Relaxed point defects in NbSi2 (P6222)

Each is one defect in a periodic cell, named by the atoms that it adds and removes. Nearby atoms may have rearranged, and its site needn't be the most stable one. Unless it was free, the lattice is the bulk crystal's, which may come from another functional.

One Nb vacancy (Nb23Si48), relaxed in r2SCAN:
71
Lattice="4.7955 8.3061 0 4.7955 -8.3061 0 0 0 -13.1587" pbc="T T T"
Nb 4.796 4.153 -13.156
Si 4.848 -7.035 -13.145
Si 4.743 -1.271 -13.145
Si 3.531 -4.824 -10.975
Si 6.06 -3.482 -10.975
Si 5.948 -0.67 -10.958
Si 1.292 -0.646 -11.041
Si 3.504 0.646 -11.041
Si 8.438 0.67 -10.958
Nb 5.966 2.068 -10.977
Si 3.536 3.485 -10.971
Si 6.055 4.821 -10.971
Nb 3.625 6.238 -10.977
Nb 5.99 -6.215 -10.944
Nb 3.601 -2.091 -10.944
Si 6.053 -4.814 -8.766
Si 3.538 -3.493 -8.766
Nb 1.2 -2.074 -8.774
Nb 5.996 -2.076 -8.768
Si 8.463 -0.66 -8.774
Si 3.655 -0.646 -8.785
Si 1.141 0.646 -8.785
Si 5.923 0.66 -8.774
Nb 3.595 2.074 -8.774
Nb 8.39 2.076 -8.768
Si 6.048 3.484 -8.778
Si 3.543 4.822 -8.778
Si 4.803 -6.987 -6.583
Nb 4.796 -4.153 -6.579
Si 2.398 -2.833 -6.579
Si 7.193 -2.837 -6.579
Si 4.788 -1.319 -6.583
Nb 2.398 0 -6.579
Nb 7.193 0 -6.579
Si 4.788 1.319 -6.576
Si 2.398 2.833 -6.579
Si 7.193 2.837 -6.579
Nb 4.796 4.153 -6.58
Si 4.803 6.987 -6.576
Si 3.543 -4.822 -4.381
Si 6.048 -3.484 -4.381
Nb 3.595 -2.074 -4.385
Nb 8.39 -2.076 -4.391
Si 5.923 -0.66 -4.385
Si 1.141 -0.646 -4.374
Si 3.655 0.646 -4.374
Si 8.463 0.66 -4.385
Nb 1.2 2.074 -4.385
Nb 5.996 2.076 -4.391
Si 3.538 3.493 -4.393
Si 6.053 4.814 -4.393
Nb 3.625 -6.238 -2.182
Si 6.055 -4.821 -2.188
Si 3.536 -3.485 -2.188
Nb 5.966 -2.068 -2.182
Si 8.438 -0.67 -2.201
Si 5.948 0.67 -2.201
Nb 3.601 2.091 -2.214
Si 6.06 3.482 -2.184
Si 3.531 4.824 -2.184
Nb 5.99 6.215 -2.214
Si 3.504 -0.646 -2.118
Si 1.292 0.646 -2.118
Nb 4.796 -4.153 -0.003
Si 2.398 -2.822 0
Si 7.193 -2.829 0
Nb 7.193 0 0
Si 4.743 1.271 -0.014
Si 2.398 2.822 0
Si 7.193 2.829 0
Si 4.848 7.035 -0.014

One Si vacancy (Nb24Si47), relaxed in r2SCAN:
71
Lattice="4.7955 8.3061 0 4.7955 -8.3061 0 0 0 -13.1587" pbc="T T T"
Nb 7.162 -0.002 -13.154
Si 7.296 2.762 -13.144
Si 3.584 -4.86 -10.99
Si 6.056 -3.494 -10.964
Nb 3.596 -2.08 -10.971
Si 5.955 -0.656 -10.954
Si 1.119 -0.63 -11.012
Si 3.659 0.66 -10.966
Si 8.476 0.691 -11.015
Nb 5.996 2.075 -10.958
Si 3.522 3.486 -10.984
Si 6.061 4.803 -10.974
Nb 3.603 6.22 -10.964
Nb 1.217 2.068 -10.927
Si 6.038 -4.819 -8.775
Si 3.537 -3.5 -8.781
Nb 5.996 -2.078 -8.769
Si 3.651 -0.665 -8.776
Si 8.439 -0.64 -8.802
Si 1.14 0.654 -8.768
Si 5.936 0.657 -8.773
Nb 3.582 2.075 -8.775
Nb 8.388 2.077 -8.76
Si 6.049 3.494 -8.774
Si 3.543 4.807 -8.773
Nb 5.987 6.229 -8.782
Si 4.796 -6.996 -6.579
Nb 4.796 -4.156 -6.579
Si 2.396 -2.832 -6.584
Si 7.195 -2.832 -6.575
Si 4.796 -1.319 -6.579
Nb 2.399 0 -6.578
Nb 7.192 0 -6.581
Si 4.796 1.322 -6.579
Si 2.399 2.838 -6.583
Si 7.192 2.838 -6.576
Nb 4.796 4.156 -6.579
Si 4.796 6.988 -6.579
Si 3.553 -4.819 -4.384
Si 6.054 -3.5 -4.377
Nb 3.595 -2.078 -4.39
Si 5.94 -0.665 -4.383
Si 1.152 -0.64 -4.356
Si 3.655 0.657 -4.386
Si 8.451 0.654 -4.39
Nb 1.203 2.077 -4.398
Nb 6.009 2.075 -4.383
Si 3.542 3.494 -4.385
Si 6.048 4.807 -4.386
Nb 3.604 6.229 -4.377
Si 6.007 -4.86 -2.168
Si 3.535 -3.494 -2.194
Nb 5.995 -2.08 -2.187
Si 3.636 -0.656 -2.205
Si 5.932 0.66 -2.192
Nb 3.595 2.075 -2.201
Nb 8.374 2.068 -2.232
Si 6.069 3.486 -2.174
Si 3.53 4.803 -2.185
Nb 5.988 6.22 -2.194
Si 8.472 -0.63 -2.147
Si 1.115 0.691 -2.144
Nb 4.796 -4.083 0
Si 2.386 -2.836 0.001
Si 7.205 -2.836 -0.001
Si 4.796 -1.285 0
Nb 2.429 -0.002 -0.004
Si 4.796 1.343 0
Si 2.295 2.762 -0.015
Nb 4.796 4.156 0
Si 4.796 7.038 0
